Relaxed surfaces of Mn5Si3C (P63/mcm)

Miller indices refer to the conventional cell with roughly a = 7.0 Å, c = 4.9 Å. A slab's termination, or an adsorbate's site, needn't be the most stable one. Unless it was free, the lattice is the bulk crystal's, which may come from another functional.

A (11-22) slab (12 C, 60 Mn and 36 Si atoms, net moment 155.6 μB), relaxed in r2SCAN:
108
Lattice="8.4905 0 0 0 12.0299 0 0 0 25.5669" pbc="T T F"
Si 6.031 0 7.213
C 2.959 0 7.537
Mn 1.597 1.369 7.487
Mn 1.597 10.661 7.487
Si 5.285 3.61 7.616
Mn 2.853 4.009 7.622
Mn 2.853 8.02 7.622
Si 5.285 8.42 7.616
Mn 7.027 2.046 7.72
C 7.064 6.015 7.707
Mn 7.027 9.984 7.72
Si 0.48 3.55 7.878
Si 0.48 8.48 7.878
Mn 0.431 6.015 8.019
Mn 5.231 6.015 7.952
Si 8.285 0 8.358
Mn 4.217 1.373 8.355
Mn 4.217 10.657 8.355
Si 2.972 6.015 9.01
Mn 7.147 4.567 9.247
Mn 7.147 7.463 9.247
Si 2.369 2.479 9.59
Si 2.369 9.551 9.59
Mn 2.242 0 9.839
C 4.249 0 9.764
Mn 8.453 2.011 9.765
Mn 4.186 4.041 9.787
C 8.445 6.015 9.823
Mn 4.186 7.988 9.787
Mn 8.453 10.019 9.765
Mn 6.296 0 9.901
Si 6.071 2.492 9.945
Si 6.071 9.538 9.945
Mn 1.366 4.601 10.363
Si 5.458 6.015 10.447
Mn 1.366 7.429 10.363
Si 0.157 0 11.121
Mn 4.283 1.385 11.261
Mn 4.283 10.645 11.261
Si 7.979 3.524 11.6
Si 7.979 8.505 11.6
Mn 7.849 6.015 11.706
C 5.619 0 11.8
Mn 1.366 1.996 11.775
Mn 5.613 4.003 11.779
C 1.39 6.015 11.775
Mn 3.408 6.015 11.849
Mn 5.613 8.027 11.779
Mn 1.366 10.034 11.775
Si 3.248 3.524 11.958
Si 3.248 8.506 11.958
Mn 6.979 1.389 12.338
Mn 6.979 10.641 12.338
Si 2.58 0 12.457
Si 5.815 6.015 13.11
Mn 1.416 4.626 13.228
Mn 1.416 7.404 13.228
Si 5.147 2.491 13.609
Si 5.147 9.539 13.609
Mn 4.986 0 13.718
C 7.004 0 13.792
Mn 2.782 2.012 13.788
Mn 7.029 4.019 13.792
C 2.776 6.015 13.766
Mn 7.029 8.011 13.792
Mn 2.782 10.018 13.788
Mn 0.545 0 13.861
Si 0.416 2.49 13.967
Si 0.416 9.539 13.967
Mn 4.112 4.63 14.306
Mn 4.112 7.4 14.306
Si 8.238 6.015 14.446
Si 2.937 0 15.12
Mn 7.029 1.414 15.204
Mn 7.029 10.616 15.204
Si 2.324 3.523 15.622
Si 2.324 8.507 15.622
C 8.441 0 15.744
Mn 2.099 6.015 15.666
Mn 6.153 6.015 15.728
Mn 4.209 1.973 15.78
Mn 8.432 4.004 15.802
C 4.146 6.015 15.803
Mn 8.432 8.026 15.802
Mn 4.209 10.056 15.78
Si 6.026 3.536 15.977
Si 6.026 8.494 15.977
Mn 1.248 1.448 16.32
Mn 1.248 10.582 16.32
Si 5.423 0 16.557
Mn 4.178 4.642 17.212
Si 0.11 6.015 17.209
Mn 4.178 7.388 17.212
Mn 7.964 0 17.547
Mn 3.164 0 17.614
Si 7.914 2.465 17.689
Si 7.914 9.565 17.689
Mn 1.368 3.969 17.847
Mn 1.368 8.061 17.847
C 1.331 0 17.86
Mn 5.542 2.005 17.945
Mn 5.542 10.024 17.945
Si 3.11 2.405 17.951
C 5.436 6.015 18.03
Si 3.11 9.625 17.951
Mn 6.798 4.646 18.08
Mn 6.798 7.384 18.08
Si 2.363 6.015 18.354

A (10-11) slab (6 C, 30 Mn and 18 Si atoms, net moment 79.7 μB), relaxed in r2SCAN with the first 21 atoms held:
54
Lattice="6.9454 0 0 3.4727 7.7478 0 0 0 25.1082" pbc="T T F"
Mn 3.473 1.522 10.371
Si 5.512 7.314 10.386
Mn 6.142 2.768 10.931
C 6.945 4.617 11.002
Mn 7.748 6.467 11.073
Si 1.433 1.921 11.619
Mn 3.473 7.713 11.634
Si 2.866 5.387 11.95
Mn 5.339 5.387 11.95
Si 4.906 1.105 12.281
Mn 3.473 3.061 12.266
Mn 7.748 4.307 12.827
C 6.945 6.156 12.898
Mn 2.67 0.258 12.969
Mn 6.945 1.504 13.53
Si 5.512 3.46 13.515
Si 4.079 6.926 13.846
Mn 8.552 6.926 13.846
Si 2.04 2.644 14.177
Mn 3.473 4.6 14.162
Mn 6.142 5.846 14.723
C 6.696 1.674 7.035
Mn 9.692 7.622 7.338
Mn 7.751 3.294 7.363
Mn 3.536 4.641 7.664
Si 4.904 6.717 7.823
Si 2.919 2.31 8.076
Mn 5.362 2.288 8.277
Si 8.357 5.711 8.251
Mn 6.993 7.697 8.383
Mn 0.863 1.278 9.1
C 6.919 3.125 9.096
Mn 6.11 4.982 9.237
Si 5.528 0.402 9.739
Mn 3.433 6.15 9.734
Si 4.07 3.833 10
Mn 8.553 3.878 10.089
Mn 4.279 1.788 14.788
C 6.92 7.718 14.809
Mn 6.94 3.081 15.439
Si 8.37 5.03 15.463
Si 6.344 0.721 15.743
Mn 1.906 0.722 15.841
Mn 3.471 6.173 16.013
Si 4.871 4.229 16.203
Mn 7.725 7.39 16.56
Mn 2.63 3.251 16.656
C 3.447 1.471 16.891
Mn 5.13 2.164 17.397
Si 5.47 6.416 17.359
Mn 7.002 4.548 17.523
Si 7.603 2.146 17.666
Si 9.072 5.598 17.894
Mn 10.369 7.643 18.034

A (0001) slab (6 C, 30 Mn and 18 Si atoms, net moment 77 μB), relaxed in r2SCAN with the first 21 atoms held:
54
Lattice="6.9454 0 0 -3.4727 6.0149 0 0 0 28.9305" pbc="T T F"
C 0 0 12.024
Mn 3.473 2.005 12.024
Mn 0 4.01 12.024
Mn 1.606 0 13.244
Si 4.079 0 13.244
Mn -0.803 1.391 13.244
Si 1.433 2.482 13.244
Si -2.04 3.533 13.244
Mn 2.67 4.624 13.244
C 0 0 14.465
Mn 3.473 2.005 14.465
Mn 0 4.01 14.465
Si 2.866 0 15.686
Mn 5.339 0 15.686
Mn 0.803 1.391 15.686
Si -1.433 2.482 15.686
Si 2.04 3.533 15.686
Mn -2.67 4.624 15.686
C 0 0 16.907
Mn 3.473 2.005 16.907
Mn 0 4.01 16.907
Mn 3.473 2.005 6.953
Mn 0 4.01 6.953
Si 4.154 0 8.21
Si 1.396 2.418 8.21
Si -2.077 3.597 8.21
Mn 1.71 0 8.549
Mn -0.855 1.481 8.549
Mn 2.618 4.534 8.549
C 0 0 9.498
Mn 3.473 2.005 9.546
Mn 0 4.01 9.546
Si 2.873 0 10.806
Mn 5.333 0 10.835
Mn 0.806 1.396 10.835
Si -1.437 2.488 10.806
Si 2.036 3.527 10.806
Mn -2.667 4.619 10.835
Mn 1.625 0 18.035
Mn -0.812 1.407 18.035
Mn 2.66 4.608 18.035
Si 4.073 0 18.155
Si 1.436 2.488 18.155
Si -2.036 3.527 18.155
C 0 0 19.243
Mn 3.473 2.005 19.426
Mn 0 4.01 19.426
Si 2.88 0 20.431
Si -1.44 2.495 20.431
Si 2.032 3.52 20.431
Mn 5.415 0 20.497
Mn 0.765 1.325 20.497
Mn -2.707 4.69 20.497
C 0 0 21.6

A (21-32) slab (14 C, 70 Mn and 42 Si atoms, net moment 186.1 μB), relaxed in r2SCAN:
126
Lattice="8.4905 0 0 2.8727 14.4414 0 0 0 25.3726" pbc="T T F"
Mn 4.195 6.593 6.985
Mn 5.818 13.833 7.045
Si 3.967 9.191 7.18
Si 1.756 6.334 7.301
C 5.616 2.308 7.405
Mn 5.594 0.352 7.483
Si 6.539 6.419 7.517
Mn 5.863 10.685 7.549
C 7.134 9.326 7.608
Si 7.639 12.428 7.714
Mn 7.517 2.239 7.827
Mn 3.643 2.214 7.858
Si 3.834 12.749 7.99
Mn 8.459 4.961 8.051
Mn 8.346 8.005 8.14
Si 10.136 9.731 8.092
Mn 5.616 4.157 8.209
Mn 10.01 12.116 8.168
Si 1.266 2.96 8.574
Si 7.601 0.041 8.799
Mn 1.491 0.589 8.774
Mn 2.895 7.783 8.802
Mn 5.747 8.542 8.956
Mn 2.862 4.826 9.107
Si 3.804 0.248 9.233
C 4.229 3.364 9.305
Mn 7.8 10.49 9.268
Si 4.755 6.358 9.444
C 5.754 10.524 9.4
Mn 3.667 10.605 9.439
Si 9.496 6.551 9.743
Mn 5.563 1.915 9.825
Mn 5.667 12.532 9.829
Si 7.297 3.691 9.889
Mn 7.13 6.083 9.91
Mn 8.58 13.297 9.88
Mn 8.543 1.67 10.432
Mn 9.964 8.867 10.452
Si 9.765 11.284 10.487
Mn 2.872 2.467 10.579
Si 7.592 8.37 10.589
Mn 2.945 13.132 10.683
Si 3.832 8.577 10.893
C 2.842 4.421 11.028
Mn 4.859 4.404 10.979
C 4.302 11.66 11.01
Mn 9.31 4.464 11.1
Si 1.921 0.28 11.156
Mn 5.677 10.191 11.342
Si 6.679 0.446 11.431
Mn 2.81 6.4 11.484
Si 7.38 11.997 11.547
Mn 5.703 7.19 11.565
Mn 7.177 14.407 11.584
Mn 7.108 2.729 12.126
Si 6.913 5.158 12.139
Mn 8.561 9.974 12.135
Mn 2.958 10.795 12.235
Si 4.727 2.268 12.262
Mn 8.603 6.976 12.373
Si 0.993 2.442 12.54
Mn 4.919 12.705 12.613
C 1.468 5.525 12.686
C 2.905 12.746 12.686
Si 1.944 8.609 12.833
Mn 9.381 12.787 12.76
Mn 2.824 4.075 13
Mn 8.469 0.256 13.138
Si 6.7 8.782 13.111
Mn 2.866 1.077 13.238
Si 4.514 5.893 13.234
Mn 4.319 8.322 13.246
Mn 5.724 3.861 13.808
Mn 7.123 11.086 13.789
Si 6.92 13.496 13.826
Mn 8.617 4.651 13.889
Si 4.748 10.605 13.941
Mn 5.749 0.86 14.031
Si 9.506 10.771 14.216
Mn 2.117 6.587 14.273
C 8.585 6.629 14.344
Mn 6.568 6.646 14.394
C 9.997 13.832 14.363
Si 7.595 2.474 14.48
Mn 2.864 12.36 14.689
Si 3.835 2.681 14.784
Mn 8.555 8.584 14.794
Mn 1.463 2.183 14.92
Mn 2.884 9.38 14.941
Si 4.534 14.209 14.885
Mn 4.297 4.967 15.463
Si 4.13 7.359 15.484
Mn 5.864 9.136 15.547
Mn 5.72 12.196 15.493
Mn 8.633 12.96 15.543
Si 1.931 4.5 15.629
Mn 7.76 0.446 15.934
Si 6.672 4.692 15.928
C 5.673 0.527 15.973
Mn 3.627 0.56 16.105
C 7.198 7.687 16.067
Si 7.623 10.803 16.14
Mn 8.565 6.225 16.266
Mn 5.68 2.509 16.417
Mn 8.532 3.267 16.571
Mn 9.936 10.462 16.599
Si 3.826 11.01 16.574
Si 1.671 8.091 16.798
Mn 3.081 3.046 17.232
Mn 5.811 6.894 17.163
Mn 4.29 13.376 17.204
Si 1.291 1.32 17.281
Mn 2.968 6.089 17.321
Si 10.466 12.743 17.383
Mn 3.91 8.812 17.545
Mn 7.784 8.836 17.514
Si 6.661 13.065 17.659
Mn 5.564 0.366 17.824
C 4.293 1.725 17.764
Si 4.888 4.632 17.856
Mn 5.833 10.699 17.89
C 5.811 8.743 17.968
Si 1.181 4.716 18.071
Si 7.46 1.86 18.193
Mn 8.481 11.659 18.328
Mn 7.232 4.458 18.388

A (10-12) slab (10 C, 50 Mn and 30 Si atoms, net moment 130.6 μB), relaxed in r2SCAN:
90
Lattice="6.9454 0 0 0 12.9833 0 0 0 25.5922" pbc="T T F"
Si 4.2 0.618 7.203
Mn 1.708 0.516 7.415
Mn 3.397 2.854 7.447
Mn 6.94 9.275 7.524
Mn 4.159 5.758 7.888
Mn 6.171 12.257 7.9
Si 1.482 11.149 8.035
C 0.003 1.01 8.107
Si 1.996 4.748 8.087
C 3.503 7.478 8.147
Si 5.476 3.735 8.439
Si 4.909 10.218 8.489
Mn 0.805 2.642 8.928
Mn 6.889 5.597 8.889
Mn 2.709 9.047 8.867
Mn 3.511 12.047 8.892
Si 2.897 1.395 9.423
Mn 5.381 1.448 9.372
Si 0.592 7.882 9.432
Mn 5.056 7.921 9.388
Mn 3.441 3.69 9.807
Mn 0.021 10.2 9.796
Mn 0.832 0.088 10.037
Mn 2.605 6.606 9.957
Si 4.873 5.588 10.31
Si 5.523 12.082 10.328
C 0.006 1.852 10.517
C 3.472 8.348 10.522
Si 1.402 4.594 10.678
Si 2.074 11.074 10.678
Mn 6.109 3.609 11.162
Mn 4.314 10.099 11.182
Mn 6.921 6.43 11.271
Mn 3.483 12.937 11.271
Si 6.349 8.764 11.621
Mn 1.606 2.32 11.678
Si 4.072 2.288 11.658
Mn 1.876 8.827 11.675
Mn 3.448 4.618 12.046
Mn 0.022 11.099 12.052
Mn 6.141 1.023 12.168
Mn 4.26 7.498 12.172
Si 1.454 0 12.604
Si 2.013 6.49 12.587
C 0 2.755 12.796
C 3.473 9.247 12.796
Si 5.491 5.51 12.988
Si 4.933 12.004 13.005
Mn 0.804 4.487 13.424
Mn 2.686 10.996 13.421
Mn 3.498 0.893 13.547
Mn 6.923 7.395 13.54
Si 2.873 3.222 13.934
Mn 5.34 3.19 13.914
Mn 5.069 9.667 13.918
Si 0.596 9.73 13.972
Mn 3.462 5.557 14.321
Mn 0.025 12.064 14.321
Mn 0.836 1.902 14.43
Mn 2.632 8.395 14.41
Si 5.544 0.917 14.914
Si 4.871 7.42 14.914
C 6.939 3.658 15.075
C 3.474 10.146 15.07
Si 1.423 6.412 15.264
Si 2.072 12.906 15.282
Mn 6.113 5.423 15.555
Mn 4.34 11.888 15.635
Mn 3.505 1.821 15.785
Mn 6.925 8.294 15.796
Mn 1.564 4.063 16.22
Si 4.048 4.115 16.169
Mn 1.889 10.573 16.204
Si 6.353 10.612 16.16
Mn 6.141 2.869 16.664
Mn 3.434 6.447 16.7
Mn 4.236 9.447 16.725
Mn 0.056 12.897 16.703
Si 2.037 8.276 17.103
Si 1.469 1.775 17.153
C 3.443 11.016 17.445
Si 4.95 0.763 17.506
C 6.942 4.5 17.486
Si 5.464 7.345 17.557
Mn 0.775 6.237 17.692
Mn 2.786 12.736 17.705
Mn 3.548 2.657 18.145
Mn 0.005 9.219 18.068
Mn 5.238 4.995 18.177
Si 2.745 4.893 18.389
